Relaxed surfaces of ZnAlTeSb (R3m)

Miller indices refer to the conventional cell with roughly a = 4.3 Å, c = 21.3 Å. A slab's termination, or an adsorbate's site, needn't be the most stable one. Unless it was free, the lattice is the bulk crystal's, which may come from another functional.

A (0001) slab (2 Al, 2 Sb, 2 Te and 2 Zn atoms), relaxed in r2SCAN+rVV10 with the first 4 atoms held:
8
Lattice="4.356 0 0 -2.178 3.7724 0 0 0 25.5044" pbc="T T F"
Sb 2.178 1.257 10.863
Zn 0 2.515 11.304
Te 0 2.515 14.201
Al 0 0 15.351
Te 0 0 7.132
Al 2.178 1.257 8.261
Sb 0 0 17.968
Zn 2.178 1.257 18.019
